Relaxed surfaces of MgSn5Pt3 (Imm2)

Miller indices refer to the conventional cell with roughly a = 4.5 Å, b = 13.6 Å, c = 6.4 Å. A slab's termination, or an adsorbate's site, needn't be the most stable one. Unless it was free, the lattice is the bulk crystal's, which may come from another functional.

A (031) slab (3 Mg, 9 Pt and 15 Sn atoms), relaxed in r2SCAN with the first 9 atoms held:
27
Lattice="4.5143 0 0 2.2571 11.7865 0 0 0 23.7021" pbc="T T F"
Sn 4.514 2.601 10.926
Sn 4.514 10.586 10.864
Sn 2.257 6.514 11.067
Pt 2.257 3.904 11.847
Pt 4.514 0.019 11.911
Pt 4.514 7.907 11.867
Sn 2.257 1.314 12.838
Mg 4.514 5.238 12.791
Sn 2.257 9.213 12.78
Sn 4.523 5.277 7.19
Sn 2.261 9.205 7.291
Sn 2.265 1.261 7.39
Pt 4.517 2.631 8.196
Pt 4.513 10.45 8.2
Pt 2.257 6.571 8.277
Mg 4.514 0.013 9.085
Sn 2.256 3.941 9.05
Sn 4.511 7.849 9.109
Sn 2.258 4.042 14.601
Sn 4.519 7.789 14.652
Sn 4.515 0.017 14.862
Pt 2.254 1.412 15.518
Pt 4.514 5.241 15.538
Pt 2.26 9.125 15.453
Mg 4.512 10.425 16.218
Sn 4.505 2.687 16.548
Sn 2.254 6.596 16.574

A (101) slab (3 Mg, 9 Pt and 15 Sn atoms), relaxed in r2SCAN with the first 9 atoms held:
27
Lattice="7.8447 0 0 -3.9223 6.8052 0 0 0 23.5768" pbc="T T F"
Mg 5.246 0 10.852
Sn 1.35 2.304 10.87
Sn -2.572 4.501 10.87
Pt 2.611 0 11.758
Pt -1.252 2.295 11.799
Pt 2.67 4.51 11.799
Sn 0.007 0 12.685
Sn 3.986 2.144 12.725
Sn 0.064 4.661 12.725
Sn 3.942 2.305 7.114
Sn 0.019 4.5 7.114
Mg 0.058 0 7.444
Pt 5.228 0 8.16
Pt 1.355 2.307 8.186
Pt -2.568 4.498 8.186
Sn 2.652 0 8.946
Sn 6.566 2.198 8.98
Sn 2.644 4.607 8.98
Mg 2.649 0 14.565
Sn -1.217 2.297 14.587
Sn 2.705 4.508 14.587
Pt 0.036 0 15.405
Pt 4.018 2.275 15.438
Pt 0.095 4.53 15.438
Sn 5.232 0 16.357
Sn 1.414 2.196 16.38
Sn -2.509 4.609 16.38

A (010) slab (2 Mg, 6 Pt and 10 Sn atoms), relaxed in r2SCAN:
18
Lattice="4.5143 0 0 0 6.4156 0 0 0 25.7332" pbc="T T F"
Sn 0 0.018 7.029
Sn 0 3.224 7.309
Pt 2.257 4.773 7.345
Sn 2.257 0.02 9.41
Pt 0 1.572 9.504
Mg 2.257 3.193 9.478
Sn 0 3.288 11.601
Pt 2.257 4.897 11.745
Sn 0 0.05 11.783
Pt 0 1.689 13.988
Sn 2.257 3.258 13.95
Sn 2.257 0.08 14.132
Pt 2.257 4.779 16.229
Sn 0 3.228 16.323
Mg 0 6.401 16.255
Sn 2.257 0.016 18.424
Pt 0 1.565 18.388
Sn 2.257 3.226 18.705

A (051) slab (5 Mg, 15 Pt and 25 Sn atoms), relaxed in r2SCAN with the first 16 atoms held:
45
Lattice="4.5143 0 0 2.2571 17.4231 0 0 0 27.1794" pbc="T T F"
Mg 2.257 11.516 11.621
Pt 2.257 6.229 11.871
Sn 2.257 0.88 12.172
Sn 4.514 7.693 12.502
Pt 4.514 2.411 12.658
Sn 2.257 14.449 12.866
Sn 2.257 3.881 13.272
Pt 4.514 15.918 13.489
Sn 4.514 10.722 13.614
Mg 0 -0.001 14.127
Pt 2.257 12.135 14.377
Sn 2.257 6.786 14.678
Sn 4.514 13.599 15.008
Pt 4.514 8.317 15.163
Sn 4.514 2.932 15.372
Sn 2.257 9.788 15.777
Sn 4.513 6.484 7.288
Pt 2.256 7.909 7.836
Sn 2.257 2.672 7.891
Sn 4.515 9.546 8.136
Pt 4.515 4.09 8.559
Sn 2.256 16.253 8.647
Mg 2.257 5.589 9.15
Pt 2.257 0.323 9.437
Sn 4.513 12.347 9.6
Sn 4.514 1.747 9.97
Pt 2.257 13.854 10.16
Sn 2.256 8.614 10.363
Sn 4.515 15.34 10.743
Pt 4.514 10.008 11.023
Sn 4.514 4.813 11.13
Pt 2.257 4.384 15.936
Sn 4.514 16.647 16.144
Mg 4.515 5.825 16.582
Pt 4.515 0.634 16.824
Sn 2.258 12.755 17.276
Pt 4.515 14.267 17.602
Sn 2.26 2.071 17.654
Sn 4.515 8.749 17.913
Sn 2.26 15.728 18.324
Pt 2.258 10.239 18.405
Sn 2.258 4.985 18.636
Mg 4.515 11.674 18.864
Pt 4.515 6.393 19.143
Sn 2.258 7.905 19.947
